Relaxed surfaces of LiPt3 (Cmmm)

Miller indices refer to the conventional cell with roughly a = 5.5 Å, b = 7.7 Å, c = 2.7 Å. A slab's termination, or an adsorbate's site, needn't be the most stable one. Unless it was free, the lattice is the bulk crystal's, which may come from another functional.

A (110) slab (4 Li and 12 Pt atoms), relaxed in r2SCAN with the first 8 atoms held:
16
Lattice="2.7389 0 0 0 4.7235 0 0 0 29.8053" pbc="T T F"
Pt 1.369 0.788 11.563
Pt 0 3.15 11.563
Li 0 1.576 13.789
Pt 1.369 3.938 13.789
Pt 0 0.002 16.016
Pt 1.369 2.364 16.016
Pt 1.369 0.79 18.242
Li 0 3.152 18.242
Pt 1.369 3.861 7.143
Pt 0 1.467 7.172
Li 0 4.691 9.31
Pt 1.369 2.342 9.37
Pt 0 1.619 20.457
Pt 1.369 3.979 20.457
Li 0 0.042 22.727
Pt 1.369 2.429 22.683

A (021) slab (7 Li and 21 Pt atoms), relaxed in r2SCAN:
28
Lattice="5.4601 0 0 -2.7371 4.7246 0 0 0 27.6188" pbc="T T F"
Li -2.705 4.706 6.676
Pt 2.737 0.015 7.157
Pt 4.082 2.348 7.157
Pt 1.344 2.372 7.154
Li 4.128 0.768 9.265
Pt 1.355 0.791 9.368
Pt -0.015 3.156 9.363
Pt 2.718 3.156 9.368
Pt -0.02 1.584 11.574
Li 2.722 1.578 11.557
Pt -1.388 3.947 11.594
Pt 1.342 3.948 11.574
Pt 2.707 0.013 13.809
Pt 5.437 0.013 13.809
Li 1.339 2.375 13.809
Pt 4.069 2.375 13.809
Pt 1.335 0.803 16.045
Pt 4.065 0.804 16.025
Pt 2.698 3.167 16.045
Li -0.045 3.173 16.062
Pt -0.041 1.595 18.251
Pt 2.692 1.595 18.256
Pt 1.322 3.96 18.251
Li -1.451 3.983 18.354
Pt 2.677 0.011 20.462
Pt 1.333 2.379 20.464
Pt 4.055 2.403 20.462
Li 5.382 0.045 20.943

A (201) slab (7 Li and 21 Pt atoms), relaxed in r2SCAN:
28
Lattice="5.4601 0 0 0.0106 5.4601 0 0 0 25.8138" pbc="T T F"
Li 0.074 0.074 6.895
Pt 2.756 2.75 7.183
Pt 5.415 2.772 7.212
Pt 2.782 5.41 7.212
Pt 1.369 1.366 9.043
Li 4.122 4.114 9.027
Pt 4.104 1.354 9.062
Pt 1.362 4.101 9.062
Li 2.728 2.723 10.962
Pt 5.452 2.726 10.967
Pt 2.736 5.447 10.967
Pt 5.462 5.452 10.994
Li 1.349 1.347 12.907
Pt 4.079 1.347 12.907
Pt 1.355 4.077 12.907
Pt 4.085 4.077 12.907
Pt 2.707 2.702 14.82
Pt 5.433 2.707 14.847
Pt 2.717 5.428 14.847
Li 5.441 5.43 14.852
Pt 1.33 1.327 16.771
Pt 4.055 1.339 16.752
Li 4.047 4.04 16.787
Pt 1.347 4.052 16.752
Pt 5.387 2.743 18.602
Pt 2.754 5.382 18.602
Pt 5.414 5.403 18.631
Li 2.625 2.62 18.919

A (241) slab (8 Li and 24 Pt atoms), relaxed in r2SCAN with the first 12 atoms held:
32
Lattice="5.4601 0 0 0.0246 7.7293 0 0 0 25.1402" pbc="T T F"
Pt 1.379 1.945 11.205
Pt 4.109 1.945 11.205
Pt 1.391 5.81 11.205
Li 4.122 5.81 11.205
Li 0.011 0.017 12.57
Pt 2.741 0.017 12.57
Pt 0.023 3.882 12.57
Pt 2.753 3.882 12.57
Li 1.384 1.954 13.935
Pt 4.115 1.954 13.935
Pt 1.397 5.819 13.935
Pt 4.127 5.819 13.935
Li 5.47 7.506 7.098
Pt 2.818 7.72 7.297
Li 1.359 2.011 8.374
Pt 4.125 1.946 8.492
Pt 4.119 5.721 8.529
Pt 1.417 5.754 8.522
Pt 0.012 3.853 9.77
Li 2.749 3.857 9.84
Pt 0.04 7.728 9.859
Pt 2.772 7.724 9.903
Pt 0.014 3.88 15.225
Pt 2.724 0 15.345
Li 2.789 3.939 15.313
Pt 5.447 0.004 15.384
Pt 1.364 1.926 16.607
Pt 4.058 1.947 16.619
Pt 1.398 5.806 16.631
Li 4.123 6.135 17.079
Pt 2.716 3.883 17.828
Pt 5.418 3.902 17.838

A (111) slab (14 Li and 42 Pt atoms), relaxed in r2SCAN:
56
Lattice="5.4601 0 0 -2.7264 9.0451 0 0 0 30.5503" pbc="T T F"
Pt 4.15 1.936 7.297
Pt 1.364 2.009 7.293
Li 2.712 8.767 7.865
Li 4.021 4.572 8.073
Pt -0.012 9 8.337
Pt 1.314 4.514 8.395
Pt -1.382 7.039 9.41
Pt 1.348 6.952 9.362
Pt 0.004 2.473 9.535
Pt 2.749 2.477 9.534
Li 1.341 0.404 10.535
Pt 4.13 0.397 10.617
Li -0.036 4.961 10.569
Pt 2.756 4.972 10.606
Pt 2.743 7.407 11.748
Pt 1.388 2.893 11.81
Pt 4.117 2.899 11.826
Pt 0.016 7.419 11.759
Pt 0.025 0.82 12.942
Li 2.746 0.824 12.919
Pt -1.348 5.364 12.94
Li 1.379 5.357 12.927
Pt 0.022 3.3 14.126
Pt 2.758 3.303 14.136
Pt -1.34 7.815 14.102
Pt 1.387 7.81 14.083
Pt 1.391 1.242 15.275
Li 4.122 1.242 15.275
Pt 0.028 5.765 15.275
Li 2.758 5.765 15.275
Pt 1.396 3.715 16.449
Pt 0.034 8.23 16.424
Pt 2.759 8.226 16.414
Pt 4.13 3.72 16.467
Li 0.037 1.66 17.632
Pt 2.758 1.665 17.608
Li -1.322 6.173 17.623
Pt 1.405 6.166 17.61
Pt -1.332 8.636 18.74
Pt 1.399 8.631 18.725
Pt 0.04 4.11 18.792
Pt 2.773 4.123 18.802
Pt 4.113 2.088 19.934
Pt 2.76 6.558 19.945
Li 1.442 2.08 20.015
Li 0.092 6.569 19.981
Pt 0.034 0.008 21.016
Pt 2.778 0.012 21.015
Pt 1.439 4.491 21.141
Pt -1.291 4.578 21.188
Pt 0.069 2.529 22.214
Pt -1.257 7.015 22.156
Li 1.496 6.958 22.478
Li 2.804 2.763 22.685
Pt 1.419 0.475 23.257
Pt 4.093 0.548 23.253

A (210) slab (8 Li and 24 Pt atoms), relaxed in r2SCAN with the first 14 atoms held:
32
Lattice="2.7389 0 0 0 16.3639 0 0 0 25.7883" pbc="T T F"
Pt 1.369 1.364 10.966
Pt 1.369 9.546 10.966
Li 0 7.273 11.609
Pt 0 15.455 11.609
Pt 1.369 5.001 12.251
Pt 1.369 13.183 12.251
Li 0 2.728 12.894
Pt 0 10.91 12.894
Pt 1.369 0.455 13.537
Pt 1.369 8.637 13.537
Pt 0 6.365 14.179
Li 0 14.547 14.179
Pt 1.369 4.092 14.822
Pt 1.369 12.274 14.822
Pt 1.369 14.757 7.249
Pt 0 12.507 7.89
Pt 1.369 10.31 8.434
Li 0 16.328 8.979
Pt 0 8.054 9.104
Pt 1.369 5.844 9.725
Pt 1.369 14.051 9.75
Li 0 11.758 10.336
Pt 0 3.567 10.371
Pt 0 1.857 15.451
Li 0 10.03 15.545
Pt 1.369 15.968 16.049
Pt 1.369 7.766 16.083
Pt 0 13.632 16.607
Li 0 5.492 16.788
Pt 1.369 3.258 17.375
Li 0 0.915 18.025
Pt 1.369 15.028 18.485

A (131) slab (14 Li and 42 Pt atoms), relaxed in r2SCAN:
56
Lattice="5.4601 0 0 2.7616 11.9025 0 0 0 26.6299" pbc="T T F"
Li 8.187 11.78 7.032
Pt 5.519 11.84 7.266
Pt 2.752 3.713 8.13
Pt 5.521 3.72 8.125
Pt 4.143 9.688 8.062
Pt 6.853 9.665 8.065
Li 5.47 7.293 8.342
Li 1.377 1.564 8.87
Pt 4.117 1.579 8.851
Pt 2.741 7.589 8.9
Pt 1.402 5.393 9.712
Pt 4.12 5.39 9.719
Pt 2.778 11.312 9.789
Pt 5.509 11.285 9.835
Li 2.741 3.157 10.645
Li 6.805 9.037 10.604
Pt 5.476 3.161 10.698
Pt 4.102 9.106 10.7
Pt 2.756 6.899 11.544
Pt 5.483 6.901 11.502
Pt 1.378 0.96 11.556
Pt 4.116 0.959 11.563
Pt 1.396 4.73 12.425
Li 4.121 4.729 12.411
Li 2.756 10.654 12.438
Pt 5.5 10.662 12.431
Pt 2.753 2.526 13.315
Pt 5.483 2.526 13.315
Pt 4.134 8.477 13.315
Pt 6.864 8.477 13.315
Li 1.385 0.323 14.219
Pt 4.11 0.322 14.205
Pt 2.767 6.293 14.199
Li 5.512 6.301 14.192
Pt 1.39 4.094 15.067
Pt 4.127 4.092 15.074
Pt 2.784 10.054 15.128
Pt 5.512 10.056 15.086
Pt 5.491 1.891 15.932
Pt 4.165 7.849 15.93
Li 2.765 1.896 15.985
Li 6.923 7.918 16.026
Pt 5.49 5.643 16.841
Pt 2.758 5.669 16.794
Pt 4.147 11.564 16.911
Pt 6.866 11.562 16.918
Pt 5.527 9.366 17.729
Pt 1.389 3.474 17.779
Li 4.129 3.488 17.76
Li 2.798 9.662 18.288
Pt 2.754 1.339 18.5
Pt 5.445 1.333 18.505
Pt 4.124 7.266 18.567
Pt 6.875 7.289 18.565
Pt 2.749 5.115 19.363
Li 5.54 5.175 19.598

A (130) slab (7 Li and 21 Pt atoms), relaxed in r2SCAN with the first 14 atoms held:
28
Lattice="2.7389 0 0 0 9.0435 0 0 0 30.5007" pbc="T T F"
Pt 0 2.466 11.762
Pt 1.369 6.988 11.762
Li 0 0 12.925
Pt 1.369 4.522 12.925
Pt 1.369 2.056 14.087
Pt 0 6.577 14.087
Li 0 4.111 15.25
Pt 1.369 8.633 15.25
Pt 0 1.645 16.413
Pt 1.369 6.167 16.413
Pt 1.369 3.701 17.576
Li 0 8.222 17.576
Pt 1.369 1.235 18.739
Pt 0 5.756 18.739
Pt 1.369 7.738 7.192
Li 0 0.842 8.224
Pt 1.369 5.297 8.392
Pt 1.369 2.956 9.441
Pt 0 7.409 9.484
Pt 1.369 0.446 10.556
Li 0 4.946 10.612
Li 0 3.292 19.915
Pt 1.369 7.848 19.946
Pt 1.369 5.391 21.047
Pt 0 0.848 21.097
Pt 1.369 2.831 22.157
Li 0 7.372 22.195
Pt 0 4.85 23.275

A (041) slab (7 Li and 21 Pt atoms), relaxed in r2SCAN with the first 12 atoms held:
28
Lattice="5.4531 0 0 -2.7266 6.6995 0 0 0 24.4696" pbc="T T F"
Pt -1.363 4.469 10.264
Pt 1.363 4.469 10.264
Li 0 2.239 11.052
Pt 2.727 2.239 11.052
Pt 1.363 0.009 11.841
Pt 4.09 0.009 11.841
Li 0 4.479 12.629
Pt 2.727 4.479 12.629
Pt 1.363 2.249 13.417
Pt 4.09 2.249 13.417
Pt 0 0.019 14.206
Li 2.727 0.019 14.206
Pt -1.412 6.674 7.278
Pt 1.412 6.674 7.278
Li 2.727 4.305 7.562
Pt 0 4.502 7.931
Pt 1.339 2.279 8.653
Pt 4.114 2.279 8.653
Pt 2.727 0.04 9.533
Li 2.727 6.655 9.476
Pt -1.369 4.447 14.963
Pt 1.369 4.447 14.963
Pt 0 2.246 15.855
Li 2.727 2.298 15.895
Pt 1.386 0.084 16.514
Pt 4.067 0.084 16.514
Pt 0 4.586 17.214
Li 2.727 4.796 17.465

A (311) slab (7 Li and 21 Pt atoms), relaxed in r2SCAN with the first 12 atoms held:
28
Lattice="5.4601 0 0 -1.3844 7.0993 0 0 0 23.88" pbc="T T F"
Pt 1.351 4.472 10.082
Pt 4.081 4.472 10.082
Pt 1.356 1.845 10.825
Li 4.086 1.845 10.825
Pt -0.023 6.318 11.568
Pt 2.707 6.318 11.568
Pt -0.018 3.691 12.312
Li 2.712 3.691 12.312
Pt -0.012 1.064 13.055
Pt 2.718 1.064 13.055
Li 1.339 5.536 13.798
Pt 4.069 5.536 13.798
Pt 1.367 0.849 7.267
Pt 4.144 0.765 7.301
Li 0.029 5.196 7.66
Pt 2.744 5.338 7.927
Pt -0.016 2.645 8.621
Pt 2.766 2.72 8.55
Pt 2.719 0.016 9.396
Li -1.346 7.067 9.351
Pt 1.342 2.898 14.493
Pt 4.07 2.9 14.501
Pt 4.03 0.203 15.324
Li 1.327 0.238 15.353
Pt 0.013 4.733 15.938
Pt 2.677 4.757 15.944
Pt 2.701 2.098 16.632
Li -0.088 2.248 16.813
